Relaxed structures from a DFT study of Ta substituting for Si at the (112)[1-10] symmetric tilt grain boundary in C11b MoSi2

They can include metastable forms and reference structures, such as a clean host or a free molecule. Learned potentials proposed many of the starting structures, and made any amorphous part.

A slab (Mo56Si111Ta), relaxed in r2SCAN with the first 20 atoms held:
168
Lattice="9.056 0 0 4.528 9.0347 0 0 0 40.27" pbc="T T F"
Si 5.659 2.78 17.809
Si 10.187 2.78 17.809
Si 5.659 7.297 17.809
Si 10.187 7.297 17.809
Si 3.395 4.061 18.023
Si 7.923 4.061 18.023
Si 7.923 8.578 18.023
Si 12.451 8.578 18.023
Mo 1.131 0.563 19.155
Mo 5.659 0.563 19.155
Mo 5.659 5.081 19.155
Mo 10.187 5.081 19.155
Si 3.395 4.065 20.284
Si 7.923 4.065 20.284
Si 7.923 8.582 20.284
Si 12.451 8.582 20.284
Si 5.659 2.782 20.499
Si 10.187 2.782 20.499
Si 5.659 7.3 20.499
Si 10.187 7.3 20.499
Si 3.393 2.139 6.498
Si 7.921 2.139 6.498
Si 3.393 6.657 6.498
Si 7.921 6.657 6.498
Mo 5.657 2.81 7.292
Mo 10.185 2.81 7.292
Mo 5.657 7.327 7.292
Mo 10.185 7.327 7.292
Si 3.394 3.994 7.931
Si 7.922 3.994 7.931
Si 7.921 8.511 7.931
Si 12.45 8.511 7.931
Si 1.129 0.598 8.425
Si 5.657 0.598 8.425
Si 5.658 5.115 8.425
Si 10.185 5.115 8.425
Mo 3.394 1.733 9.191
Mo 7.921 1.733 9.191
Mo 3.394 6.25 9.191
Mo 7.921 6.25 9.191
Si 5.658 2.847 9.805
Si 10.186 2.847 9.805
Si 5.658 7.364 9.805
Si 10.186 7.364 9.805
Si 3.394 3.994 10.47
Si 7.922 3.994 10.47
Si 7.922 8.511 10.47
Si 12.45 8.511 10.47
Mo 1.13 0.602 11.131
Mo 5.658 0.602 11.131
Mo 5.658 5.119 11.131
Mo 10.186 5.119 11.131
Si 3.394 1.726 11.763
Si 7.922 1.726 11.763
Si 3.394 6.243 11.763
Si 7.922 6.243 11.763
Si 5.658 2.868 12.448
Si 10.186 2.868 12.448
Si 5.658 7.386 12.448
Si 10.186 7.386 12.448
Mo 3.394 3.997 13.073
Mo 7.922 3.997 13.073
Mo 7.922 8.515 13.073
Mo 12.45 8.515 13.073
Si 1.13 0.598 13.729
Si 5.658 0.598 13.729
Si 5.658 5.116 13.729
Si 10.186 5.116 13.729
Si 3.394 1.744 14.412
Si 7.922 1.744 14.412
Si 3.394 6.261 14.412
Si 7.922 6.261 14.412
Mo 5.658 2.867 15.064
Mo 10.186 2.867 15.064
Mo 5.658 7.384 15.064
Mo 10.186 7.384 15.064
Si 3.394 4.002 15.598
Si 7.922 4.002 15.598
Si 7.922 8.519 15.598
Si 12.45 8.519 15.598
Si 1.13 0.605 16.402
Si 5.658 0.605 16.402
Si 5.658 5.122 16.402
Si 10.186 5.122 16.402
Mo 3.394 1.739 16.955
Mo 7.922 1.739 16.955
Mo 3.394 6.256 16.955
Mo 7.923 6.256 16.955
Mo 3.396 1.741 21.354
Mo 7.924 1.741 21.354
Mo 3.396 6.259 21.355
Mo 7.924 6.259 21.354
Si 1.132 0.607 21.905
Si 5.66 0.607 21.903
Si 5.66 5.125 21.904
Si 10.188 5.125 21.902
Si 3.397 4.005 22.709
Si 7.924 4.005 22.709
Si 7.923 8.522 22.71
Si 12.453 8.522 22.71
Mo 5.66 2.87 23.246
Mo 10.188 2.869 23.245
Mo 5.66 7.387 23.247
Mo 10.188 7.387 23.245
Si 3.396 1.749 23.895
Si 7.925 1.749 23.895
Si 3.396 6.266 23.896
Si 7.924 6.266 23.896
Si 1.132 0.603 24.582
Si 5.661 0.602 24.573
Si 5.66 5.121 24.576
Si 10.188 5.119 24.57
Mo 3.397 4.004 25.238
Mo 7.924 4.004 25.238
Mo 7.925 8.52 25.24
Mo 12.452 8.52 25.24
Si 5.66 2.882 25.862
Si 10.188 2.879 25.858
Si 5.661 7.397 25.864
Si 10.188 7.398 25.86
Si 3.396 1.73 26.538
Si 7.925 1.731 26.538
Si 3.4 6.251 26.543
Si 7.921 6.251 26.544
Mo 1.133 0.613 27.18
Mo 5.661 0.613 27.177
Mo 5.661 5.133 27.183
Mo 10.189 5.129 27.176
Si 3.4 4.008 27.836
Si 7.922 4.008 27.836
Si 7.918 8.526 27.844
Si 12.46 8.526 27.844
Si 10.189 2.84 28.477
Si 5.661 2.861 28.506
Si 5.661 7.385 28.517
Si 10.189 7.376 28.499
Mo 3.393 1.738 29.131
Mo 7.929 1.737 29.131
Mo 3.4 6.249 29.139
Mo 7.922 6.249 29.14
Si 5.661 0.602 29.788
Si 5.661 5.144 29.832
Si 10.19 5.134 29.765
Si 1.133 0.627 29.922
Si 3.421 3.985 30.464
Si 7.902 3.985 30.464
Si 7.911 8.491 30.468
Si 12.469 8.49 30.468
Mo 5.662 2.84 31.084
Mo 10.189 2.875 31.061
Mo 5.662 7.402 31.103
Mo 10.19 7.363 31.073
Si 3.415 1.686 31.773
Si 7.908 1.687 31.772
Si 3.388 6.226 31.838
Si 7.936 6.227 31.838
Si 5.662 0.584 32.338
Si 10.189 5.134 32.32
Si 5.662 5.186 32.461
Ta 1.133 0.984 32.91
Mo 3.387 3.916 32.959
Mo 7.937 3.915 32.959
Mo 7.943 8.441 32.968
Mo 12.437 8.441 32.969
Si 5.662 7.551 33.702
Si 5.662 3.241 33.751
Si 10.19 7.817 33.825
Si 10.191 3.42 33.915
